Relaxed surfaces of ScWN3 (R3c)

Miller indices refer to the conventional cell with roughly a = 5.4 Å, c = 14.3 Å. A slab's termination, or an adsorbate's site, needn't be the most stable one. Unless it was free, the lattice is the bulk crystal's, which may come from another functional.

A (10-14) slab (48 N, 16 Sc and 16 W atoms), relaxed in r2SCAN with the first 32 atoms held:
80
Lattice="9.3945 0 0 3.3739 8.7677 0 0 0 26.1252" pbc="T T F"
Sc 0.361 0.248 11.375
Sc 3.553 2.44 11.375
Sc 6.745 4.632 11.375
Sc 9.938 6.824 11.375
W 6.447 1.202 11.703
W 9.639 3.393 11.703
W 3.437 5.585 11.703
W 6.629 7.777 11.703
N 4.34 0.5 12.012
N 8.227 1.679 12.012
N 10.724 4.883 12.012
N 5.217 6.063 12.012
N 3.715 3.824 13.063
N 8.095 4.285 13.063
N 10.099 8.208 13.063
N 5.085 8.669 13.063
N 5.946 2.065 13.711
N 10.265 2.616 13.711
N 2.936 6.448 13.711
N 7.254 7 13.711
Sc 4.877 0.123 14.181
Sc 8.069 2.315 14.181
Sc 1.866 4.507 14.181
Sc 5.058 6.699 14.181
W 1.568 1.077 14.509
W 4.76 3.269 14.509
W 7.952 5.461 14.509
W 11.144 7.652 14.509
N 8.856 0.375 14.819
N 3.348 1.554 14.819
N 5.845 4.759 14.819
N 9.732 5.938 14.819
N 8.448 4.487 7.446
N 4.15 4.031 7.503
N 6.261 2.025 8.095
N 1.263 2.91 8.11
N 3.434 6.735 8.086
N 7.449 7.211 8.08
Sc 2.436 4.728 8.32
Sc 8.323 2.649 8.408
W 8.277 5.663 8.737
Sc 5.503 6.697 8.705
Sc 5.07 0.238 8.796
W 5.165 3.33 8.787
N 9.273 0.643 9.015
N 10.192 6.394 8.979
W 1.729 1.529 9.105
W 11.671 7.651 9.074
N 3.656 1.722 9.175
N 6.337 4.895 9.256
N 8.712 3.921 10.207
N 3.52 4.48 10.237
N 5.561 8.245 10.218
N 6.566 0.019 10.262
N 1.465 2.131 10.884
N 5.702 2.723 10.92
N 7.841 6.584 10.941
N 12.14 7.193 10.853
N 3.06 4.088 15.74
N 8.298 3.708 15.786
N 5.264 8.103 15.778
N 9.651 8.49 15.825
N 5.378 2.577 16.427
N 1.104 1.837 16.555
N 11.846 6.816 16.612
N 7.356 6.167 16.936
Sc 3.424 2.261 16.964
Sc 6.021 4.403 17.04
Sc 9.508 6.571 17.104
Sc 3.546 8.581 17.128
W 9.217 2.984 17.186
W 2.687 5.076 17.26
W 6.377 7.801 17.282
W 6.163 0.705 17.409
N 4.147 0.492 17.699
N 7.893 1.762 17.791
N 10.286 4.516 17.824
N 4.167 4.52 18.134
N 5.015 7.805 18.411
N 9.864 8.087 18.463

A (11-20) slab (24 N, 8 Sc and 8 W atoms), relaxed in r2SCAN:
40
Lattice="5.6299 0 0 0.6067 7.7206 0 0 0 26.2047" pbc="T T F"
N 1.969 5.311 7.892
N 1.558 1.448 8.238
N 5.139 3.589 8.504
W 0.501 5.352 8.85
W 5.637 1.717 9.016
N 5.553 7.39 9.102
Sc 2.807 0.039 9.242
Sc 3.088 3.815 9.185
N 3.37 1.871 10.186
N 1.389 4.793 10.344
N 4.121 5.004 10.666
N 0.555 1.948 10.78
N 2.579 7.331 11.108
Sc 5.47 0.047 11.721
Sc 5.664 3.899 11.705
W 2.47 1.736 11.839
W 2.767 5.604 11.783
N 2.349 3.458 12.434
N 0.744 5.826 12.744
N 3.893 0.977 12.894
N 1.078 0.977 13.311
N 3.559 5.826 13.461
N 5.164 3.458 13.77
W 5.285 1.736 14.366
W 5.582 5.604 14.422
Sc 2.655 0.047 14.484
Sc 2.849 3.899 14.499
N 5.394 7.331 15.096
N 3.37 1.948 15.425
N 1.306 5.004 15.538
N 4.204 4.793 15.861
N 0.555 1.871 16.019
Sc 5.622 0.039 16.963
Sc 5.903 3.815 17.02
N 2.738 7.39 17.102
W 2.822 1.717 17.189
W 3.316 5.352 17.355
N 2.324 3.589 17.701
N 4.373 1.448 17.967
N 4.784 5.311 18.313

A (10-14) slab (24 N, 8 Sc and 8 W atoms), relaxed in r2SCAN with the first 20 atoms held:
40
Lattice="5.3179 0 0 0 7.7444 0 0 0 25.075" pbc="T T F"
N 1.609 1.575 10.256
N 3.709 5.448 10.256
N 4.323 2.419 10.904
N 0.995 6.291 10.904
Sc 0 0.438 11.375
Sc 0 4.31 11.375
W 2.659 2.123 11.703
W 2.659 5.995 11.703
N 2.045 3.861 12.012
N 3.273 7.733 12.012
N 1.05 1.355 13.063
N 4.268 5.227 13.063
N 3.654 2.198 13.711
N 1.664 6.07 13.711
Sc 2.659 0.218 14.181
Sc 2.659 4.09 14.181
W 0 1.902 14.509
W 0 5.774 14.509
N 0.614 3.64 14.819
N 4.704 7.512 14.819
N 1.099 1.825 7.503
N 4.219 5.697 7.503
N 3.646 2.649 8.117
N 1.672 6.521 8.117
Sc 2.647 0.709 8.45
Sc 2.671 4.581 8.45
W 5.313 2.322 8.822
W 0.005 6.194 8.822
N 4.675 0.267 9.258
N 0.643 4.139 9.258
N 1.56 1.201 15.982
N 3.758 5.073 15.982
N 4.385 1.957 16.696
N 0.933 5.829 16.696
Sc 0.234 3.758 16.882
Sc 5.084 7.631 16.882
W 2.669 1.689 17.337
W 2.649 5.561 17.337
N 2.164 3.492 17.818
N 3.154 7.364 17.818

A (11-26) slab (36 N, 12 Sc and 12 W atoms), relaxed in r2SCAN with the first 28 atoms held:
60
Lattice="7.7444 0 0 -3.6517 8.4561 0 0 0 25.933" pbc="T T F"
Sc 0.659 5.301 10.902
Sc 4.531 5.301 10.902
N 4.081 3.16 10.98
N 2.639 6.396 11.016
N 0.209 2.002 11.387
N -2.076 7.19 11.424
W 2.343 2.684 11.476
W 6.215 2.684 11.476
N -1.233 4.519 11.677
N 1.796 4.154 12.492
Sc 0.659 0.284 12.667
Sc 4.531 0.284 12.667
N 0.429 6.6 12.745
N 2.639 1.379 12.781
N 5.668 2.174 13.188
N 4.302 5.442 13.152
W -1.309 6.124 13.24
W 2.564 6.124 13.24
N 2.86 7.958 13.441
N -1.856 7.594 14.256
Sc 0.879 3.724 14.432
Sc 4.751 3.724 14.432
N 0.429 1.583 14.509
N -1.012 4.819 14.546
N 4.302 0.425 14.917
W 2.564 1.107 15.005
W 6.436 1.107 15.005
N 2.017 5.613 14.953
N 0.065 4.181 7.304
N 3.949 3.748 7.7
W -1.752 4.266 7.98
W 1.974 4.451 7.956
N 2.143 6.187 8.203
N -2.004 5.791 8.926
N 4.069 8.165 9.116
Sc 4.175 2.117 9.172
Sc 0.358 1.765 9.258
N 6.243 2.985 9.25
N 2.347 1.119 9.633
N 1.638 3.787 9.625
W -1.526 7.625 9.745
W 2.379 7.609 9.687
N 0.238 7.215 9.773
N 5.437 0.779 10.528
N 2.897 2.922 15.098
N 5.83 2.589 15.929
Sc 1.141 7.174 16.287
Sc -2.678 7.26 16.313
N 3.124 8.328 16.304
N 0.724 3.92 16.487
N 4.608 4.86 16.487
N 1.89 0.71 16.686
W -1.066 4.632 16.799
W 2.654 4.673 16.847
N -0.793 6.417 17.033
Sc 0.948 2.38 17.727
Sc 4.744 2.776 17.681
N 2.191 6.119 17.719
N 2.753 3.252 18.111
N -1.231 3.584 18.324

A (10-10) slab (42 N, 14 Sc and 14 W atoms), relaxed in r2SCAN with the first 30 atoms held:
70
Lattice="5.3179 0 0 0 14.1571 0 0 0 24.5826" pbc="T T F"
N 1.664 6.294 10.52
N 3.654 13.373 10.52
N 2.045 1.575 10.804
Sc 0 2.355 10.772
W 0 5.481 10.772
N 3.273 8.654 10.804
Sc 0 9.433 10.772
W 0 12.559 10.772
N 3.709 3.935 10.992
N 1.609 11.013 10.992
N 0.995 3.935 12.055
N 4.323 11.013 12.055
W 2.659 3.121 12.307
N 4.704 6.294 12.339
Sc 2.659 7.074 12.307
W 2.659 10.2 12.307
N 0.614 13.373 12.339
Sc 2.659 14.152 12.307
N 4.268 1.575 12.527
N 1.05 8.654 12.527
N 1.664 1.575 13.591
N 3.654 8.654 13.591
W 0 0.762 13.842
Sc 0 4.714 13.842
W 0 7.84 13.842
Sc 0 11.793 13.842
N 3.273 3.935 13.874
N 2.045 11.013 13.874
N 1.609 6.294 14.062
N 3.709 13.373 14.062
N 4.952 4.469 6.743
N 0.366 11.548 6.743
Sc 0.003 6.388 7.541
Sc 5.315 13.467 7.541
N 1.009 1.436 7.693
N 4.309 8.514 7.693
W 5.227 3.087 7.86
W 0.091 10.165 7.86
N 2 6.668 7.985
N 3.318 13.747 7.985
N 3.634 2.441 8.61
N 1.684 9.52 8.61
W 2.408 0.951 8.91
W 2.91 8.029 8.91
N 0.68 3.92 9.305
Sc 2.64 4.918 9.261
N 4.638 10.998 9.305
Sc 2.678 11.997 9.261
N 4.327 6.311 9.386
N 0.991 13.39 9.386
N 4.339 6.41 15.205
N 0.979 13.488 15.205
Sc 2.594 2.538 15.315
Sc 2.724 9.616 15.315
N 4.648 1.691 15.41
N 0.67 8.769 15.41
N 1.091 4.039 15.628
W 2.63 5.628 15.611
N 4.227 11.117 15.628
W 2.688 12.706 15.611
W 5.147 3.092 16.619
W 0.171 10.17 16.619
N 3.54 4.004 16.72
N 1.778 11.083 16.72
Sc 5.296 0.158 16.924
N 2.009 6.618 16.936
Sc 0.022 7.236 16.924
N 3.309 13.696 16.936
N 0.465 1.909 17.832
N 4.853 8.988 17.832
